Relaxed crystal structures

V4InGeC2 (P-6m2), relaxed in r2SCAN:
{"group": "P-6m2", "cell": {"a": 3.006, "c": 12.755}, "sites": [["V", "2g", 0, 0, 0.3484], ["V", "2h", "1/3", "2/3", 0.1825], ["In", "1a", 0, 0, 0], ["Ge", "1d", "1/3", "2/3", 0.5], ["C", "2i", "2/3", "1/3", 0.2634]]}

V4AlGeC2 (P-6m2), relaxed in r2SCAN:
{"group": "P-6m2", "cell": {"a": 2.942, "c": 12.58}, "sites": [["V", "2g", 0, 0, 0.3434], ["V", "2h", "1/3", "2/3", 0.1696], ["Al", "1a", 0, 0, 0], ["Ge", "1d", "1/3", "2/3", 0.5], ["C", "2i", "2/3", "1/3", 0.2556]]}

Cr4AlGeC2 (P-6m2), relaxed in r2SCAN:
{"group": "P-6m2", "cell": {"a": 2.973, "c": 12.393}, "sites": [["Cr", "2g", 0, 0, 0.3385], ["Cr", "2h", "1/3", "2/3", 0.1709], ["Al", "1a", 0, 0, 0], ["Ge", "1d", "1/3", "2/3", 0.5], ["C", "2i", "2/3", "1/3", 0.2541]]}

Ti4GeSiC2 (P-6m2), relaxed in r2SCAN:
{"group": "P-6m2", "cell": {"a": 3.067, "c": 12.843}, "sites": [["Ti", "2g", 0, 0, 0.338], ["Ti", "2h", "1/3", "2/3", 0.1569], ["Si", "1a", 0, 0, 0], ["Ge", "1d", "1/3", "2/3", 0.5], ["C", "2i", "2/3", "1/3", 0.2485]]}

V4BeGeC2 (P-6m2), relaxed in r2SCAN:
{"group": "P-6m2", "cell": {"a": 2.933, "c": 11.988}, "sites": [["V", "2g", 0, 0, 0.3351], ["V", "2h", "1/3", "2/3", 0.1523], ["Be", "1a", 0, 0, 0], ["Ge", "1d", "1/3", "2/3", 0.5], ["C", "2i", "2/3", "1/3", 0.242]]}

TiV2GeB4 (P-6m2), relaxed in r2SCAN:
{"group": "P-6m2", "cell": {"a": 3.015, "c": 9.874}, "sites": [["Ti", "1a", 0, 0, 0], ["V", "2g", 0, 0, 0.309], ["B", "2h", "1/3", "2/3", 0.1635], ["B", "2i", "2/3", "1/3", 0.1651], ["Ge", "1d", "1/3", "2/3", 0.5]]}

Ti2VGeB4 (P3m1), relaxed in r2SCAN:
{"group": "P3m1", "cell": {"a": 3.017, "c": 10.236}, "sites": [["Ti", "1a", 0, 0, 0], ["V", "1a", 0, 0, 0.2961], ["Ti", "1a", 0, 0, 0.6885], ["B", "1b", "1/3", "2/3", 0.1575], ["B", "1c", "2/3", "1/3", 0.1587], ["B", "1b", "1/3", "2/3", 0.8413], ["B", "1c", "2/3", "1/3", 0.8401], ["Ge", "1b", "1/3", "2/3", 0.486]]}

Nb2VGeB4 (P-6m2), relaxed in r2SCAN:
{"group": "P-6m2", "cell": {"a": 3.093, "c": 10.203}, "sites": [["V", "1a", 0, 0, 0], ["Nb", "2g", 0, 0, 0.3017], ["B", "2h", "1/3", "2/3", 0.1459], ["B", "2i", "2/3", "1/3", 0.1459], ["Ge", "1d", "1/3", "2/3", 0.5]]}

V4GeSiC2 (P-6m2), relaxed in r2SCAN:
{"group": "P-6m2", "cell": {"a": 2.975, "c": 11.957}, "sites": [["V", "2g", 0, 0, 0.3371], ["V", "2h", "1/3", "2/3", 0.1549], ["Si", "1a", 0, 0, 0], ["Ge", "1d", "1/3", "2/3", 0.5], ["C", "2i", "2/3", "1/3", 0.247]]}

VCr2GeB4 (Pmmm), relaxed in r2SCAN:
{"group": "Pmmm", "cell": {"a": 2.962, "b": 2.968, "c": 7.965}, "sites": [["V", "1a", 0, 0, 0], ["Cr", "2s", 0.5, 0, 0.3068], ["B", "2t", 0.5, 0.5, 0.1099], ["B", "2r", 0, 0.5, 0.2212], ["Ge", "1g", 0, 0.5, 0.5]]}

VCr2GeB4 (Pmmm), no spin, relaxed in r2SCAN:
{"group": "Pmmm", "cell": {"a": 2.964, "b": 2.958, "c": 7.951}, "sites": [["V", "1a", 0, 0, 0], ["Cr", "2s", 0.5, 0, 0.3067], ["B", "2t", 0.5, 0.5, 0.1101], ["B", "2r", 0, 0.5, 0.2216], ["Ge", "1g", 0, 0.5, 0.5]]}

V4GeBC2 (P-6m2), relaxed in r2SCAN:
{"group": "P-6m2", "cell": {"a": 2.952, "c": 11.225}, "sites": [["V", "2g", 0, 0, 0.3248], ["V", "2h", "1/3", "2/3", 0.1258], ["B", "1a", 0, 0, 0], ["Ge", "1d", "1/3", "2/3", 0.5], ["C", "2i", "2/3", "1/3", 0.2267]]}

ScV2GeB4 (P3m1), relaxed in r2SCAN:
{"group": "P3m1", "cell": {"a": 3.031, "c": 10.379}, "sites": [["V", "1a", 0, 0, 0], ["V", "1a", 0, 0, 0.2784], ["Sc", "1a", 0, 0, 0.6867], ["B", "1b", "1/3", "2/3", 0.1442], ["B", "1c", "2/3", "1/3", 0.1454], ["B", "1b", "1/3", "2/3", 0.8526], ["B", "1c", "2/3", "1/3", 0.8511], ["Ge", "1b", "1/3", "2/3", 0.4679]]}
